Relaxed structures from a DFT study of Mo(NtBu)2(NMe2)2 adsorbed on bare RuO2(110)

They can include metastable forms and reference structures, such as a clean host or a free molecule. Learned potentials proposed many of the starting structures, and made any amorphous part.

A slab (C12H30MoN4O72Ru36, net moment 7.5 μB), relaxed in vdW-DF2 with the first 36 atoms held:
155
Lattice="11.6063 0 0 -4.2956 10.7821 0 0 0 34.0362" pbc="T T F"
O 0 0 5.157
O 8.956 1.797 5.157
O 6.306 3.593 5.157
O 3.655 5.391 5.157
O 1.006 7.188 5.157
O -1.644 8.985 5.157
O 2.441 0.748 6.425
Ru 4.477 0.898 6.425
Ru 10.28 0.898 6.425
O 6.514 1.049 6.425
O -0.208 2.545 6.425
Ru 1.828 2.695 6.425
Ru 7.63 2.695 6.425
O 3.865 2.846 6.425
O 8.747 4.342 6.425
Ru -0.822 4.493 6.425
Ru 4.981 4.493 6.425
O 1.214 4.642 6.425
O 6.097 6.139 6.425
Ru 2.331 6.29 6.425
Ru 8.134 6.29 6.425
O -1.436 6.44 6.425
O 3.447 7.936 6.425
Ru -0.32 8.086 6.425
Ru 5.483 8.086 6.425
O 7.519 8.237 6.425
O 0.797 9.732 6.425
Ru -2.969 9.883 6.425
Ru 2.833 9.883 6.425
O 4.869 10.034 6.425
O 0 0 7.691
O 8.956 1.797 7.691
O 6.306 3.593 7.691
O 3.655 5.391 7.691
O 1.006 7.188 7.691
O -1.644 8.985 7.691
O 4.482 0.902 8.37
O 1.834 2.698 8.366
O -0.821 4.495 8.368
O 8.135 6.292 8.377
O 5.485 8.087 8.369
O 2.835 9.888 8.367
Ru 5.81 0.001 9.622
Ru 3.154 1.802 9.62
Ru 0.507 3.595 9.608
Ru 9.442 5.405 9.637
Ru 6.828 7.179 9.639
Ru 4.159 8.988 9.611
Ru 0.003 0.002 9.694
O 2.036 0.149 9.668
O 6.926 1.654 9.682
Ru 8.959 1.802 9.697
O -0.613 1.946 9.662
O 4.275 3.452 9.683
Ru 6.308 3.598 9.711
O 8.337 3.748 9.679
O 1.625 5.248 9.671
Ru 3.659 5.396 9.702
O 5.697 5.538 9.681
O -1.031 7.045 9.675
Ru 1.007 7.191 9.698
O 3.041 7.338 9.666
O 7.934 8.836 9.675
Ru -1.641 8.987 9.697
O 0.393 9.133 9.669
O 5.28 10.639 9.67
O 4.482 0.898 10.875
O 1.831 2.703 10.888
O -0.827 4.494 10.855
O 5.487 8.082 10.861
O 2.836 9.882 10.895
O 8.13 6.283 10.954
O 0.007 0.005 11.668
O 8.981 1.796 11.681
O 6.313 3.606 11.699
O 3.646 5.419 11.691
O 1.012 7.2 11.677
O -1.636 8.987 11.673
Ru 4.482 0.911 12.792
Ru 1.835 2.7 12.821
Ru -0.818 4.492 12.759
Ru 5.482 8.088 12.767
Ru 2.836 9.898 12.827
O 2.468 0.764 12.937
O 6.506 1.055 12.927
O 3.868 2.842 12.919
O -1.416 6.403 12.941
O 7.482 8.24 12.94
Ru 10.304 0.892 13.039
O -0.194 2.578 12.956
Ru 7.663 2.68 12.977
O 8.777 4.336 12.969
Ru 4.951 4.511 12.985
O 1.19 4.628 12.962
O 6.082 6.162 12.981
Ru 8.133 6.287 13.009
O 3.471 7.967 12.987
Ru -0.311 8.088 13.015
O 0.813 9.771 12.975
Ru -2.971 9.885 12.995
O 4.867 10.008 12.956
Ru 2.32 6.304 13.056
O 8.98 1.763 14.136
O -1.657 8.962 14.124
O 0.01 0.013 14.181
O 3.614 5.389 14.165
O 1.014 7.202 14.193
O 6.275 3.54 14.342
H 1.748 2.133 14.927
N 8.214 6.388 14.965
H 3.184 10.355 15.121
H 9.519 4.774 15.336
H 6.314 7.204 15.382
H 7.67 8.33 15.598
H 2.98 0.039 15.67
C 9.296 5.768 15.735
H -1.401 6.382 15.674
C 7.349 7.289 15.731
C 1.721 2.576 15.936
H 1.845 3.658 15.878
H 1.598 10.108 15.913
C 2.678 10.102 16.067
Mo 5.835 2.958 16.177
H 9.424 0.625 16.341
H 0.732 2.331 16.331
N 4.136 2.415 16.289
H 2.986 9.095 16.36
C 2.786 0.382 16.686
N 6.991 1.705 16.693
H 4.284 5.441 16.726
C 2.852 1.928 16.781
H 9.012 5.663 16.784
H 7.379 7.042 16.793
H 1.793 0.024 16.975
C 7.401 0.369 17.133
C 8.947 0.366 17.287
H -0.768 10.712 17.35
N 6.005 4.456 17.497
C 4.908 5.439 17.62
H 4.996 10.159 17.604
H 5.319 6.449 17.749
H 9.252 1.096 18.042
C 2.687 2.373 18.263
H 2.674 3.462 18.34
H 5.636 0.039 18.384
C 6.723 0.039 18.489
H 7.734 3.789 18.509
H 4.281 5.22 18.496
H 1.748 1.984 18.668
C 6.918 4.495 18.651
H 7.338 5.503 18.773
H 2.744 9.837 18.846
H 3.513 1.989 18.865
H 6.998 0.785 19.238
H 6.389 4.245 19.583
